Relaxed point defects in Mn2FeGe5 (P-4n2)

Each is one defect in a periodic cell, named by the atoms that it adds and removes. Nearby atoms may have rearranged, and its site needn't be the most stable one. Unless it was free, the lattice is the bulk crystal's, which may come from another functional.

Sn in place of one Ge atom (Fe16Ge79Mn32Sn), relaxed in r2SCAN:
128
Lattice="11.5069 0 0 11.5069 11.5069 0 23.0138 0 13.9873" pbc="T T T"
Ge 7.031 1.95 0.741
Ge 12.775 1.947 0.749
Ge 10.233 3.799 0.748
Ge 15.988 3.8 0.749
Ge 12.776 7.704 0.743
Ge 18.533 7.7 0.734
Ge 21.743 9.55 0.739
Ge 15.975 9.556 0.727
Fe 8.631 5.749 1.183
Fe 14.385 5.752 1.187
Fe 14.384 11.504 1.179
Fe 20.133 11.503 1.176
Ge 4.803 1.084 2.125
Ge 10.561 1.067 2.131
Ge 12.461 4.658 2.126
Ge 18.217 4.66 2.127
Ge 10.554 6.835 2.12
Ge 16.311 6.848 2.119
Ge 18.209 10.403 2.112
Ge 23.958 10.414 2.126
Mn 8.636 2.869 2.344
Mn 14.384 2.872 2.343
Mn 14.387 8.623 2.329
Mn 20.132 8.616 2.32
Mn 11.518 2.864 3.448
Mn 17.262 2.873 3.442
Mn 17.267 8.624 3.446
Mn 23.016 8.61 3.432
Ge 7.629 1.025 3.497
Ge 13.412 1.007 3.498
Ge 15.389 4.719 3.506
Ge 21.137 4.71 3.519
Ge 13.39 6.788 3.509
Ge 19.154 6.786 3.511
Ge 21.097 10.446 3.491
Ge 26.891 10.456 3.509
Mn 22.995 11.441 4.472
Mn 23.02 5.744 4.588
Mn 17.27 5.756 4.573
Mn 28.774 11.501 4.577
Ge 15.557 1.94 4.911
Ge 21.272 1.939 4.872
Ge 13.248 3.836 4.886
Ge 18.973 3.813 4.898
Ge 21.31 7.693 4.902
Ge 27.06 7.689 4.89
Ge 18.971 9.563 4.901
Ge 24.72 9.557 4.894
Fe 25.959 11.457 5.739
Fe 20.14 5.755 5.76
Fe 25.9 5.763 5.768
Fe 31.637 11.505 5.761
Sn 12.363 1.476 6.332
Ge 18.178 1.511 6.295
Ge 16.366 4.268 6.297
Ge 22.093 4.257 6.331
Ge 18.188 7.263 6.293
Ge 23.937 7.266 6.296
Ge 22.1 10.015 6.283
Ge 27.87 9.97 6.286
Mn 14.45 2.929 6.994
Mn 20.129 2.887 6.975
Mn 20.143 8.635 6.968
Mn 25.902 8.618 6.965
Ge 15.673 0.933 7.727
Ge 18.854 4.837 7.731
Ge 24.616 4.84 7.746
Ge 21.42 6.689 7.734
Ge 27.178 6.682 7.741
Ge 30.362 10.583 7.734
Ge 21.329 0.923 7.807
Ge 24.673 10.552 7.774
Fe 17.268 2.889 8.178
Fe 23.02 8.644 8.169
Fe 28.776 8.629 8.174
Fe 22.993 2.937 8.276
Ge 19.164 1.812 9.148
Ge 24.965 1.835 9.148
Ge 21.059 3.99 9.139
Ge 26.861 3.993 9.127
Ge 24.938 7.539 9.119
Ge 30.697 7.543 9.119
Ge 26.865 9.718 9.129
Ge 32.601 9.719 9.116
Mn 17.263 0.007 9.339
Mn 23.026 0.016 9.317
Mn 23.014 5.771 9.339
Mn 28.776 5.765 9.338
Mn 20.147 0.012 10.423
Mn 25.887 0.004 10.43
Ge 27.778 1.848 10.511
Ge 22.036 1.863 10.513
Ge 24.002 3.929 10.518
Ge 29.756 3.934 10.525
Mn 25.895 5.764 10.453
Mn 31.642 5.77 10.459
Ge 27.779 7.595 10.515
Ge 33.533 7.602 10.513
Ge 29.763 9.672 10.505
Ge 35.508 9.674 10.509
Mn 25.893 2.882 11.577
Mn 31.64 2.879 11.577
Mn 31.644 8.636 11.57
Mn 37.4 8.637 11.569
Ge 24.182 0.939 11.898
Ge 29.938 0.934 11.896
Ge 27.596 4.82 11.909
Ge 33.355 4.823 11.902
Ge 29.927 6.693 11.899
Ge 35.686 6.694 11.901
Ge 33.348 10.578 11.895
Ge 39.11 10.58 11.889
Fe 28.769 2.877 12.758
Fe 34.521 2.88 12.761
Fe 34.519 8.635 12.75
Fe 40.271 8.634 12.75
Ge 26.808 1.374 13.297
Ge 32.562 1.374 13.297
Ge 30.727 4.387 13.295
Ge 36.479 4.383 13.302
Ge 32.561 7.121 13.289
Ge 38.313 7.123 13.292
Ge 36.478 10.138 13.29
Ge 42.232 10.13 13.296
Mn 28.768 -0.001 13.96
Mn 28.766 5.752 13.967
Mn 34.52 5.751 13.965
Mn 34.519 11.504 13.957
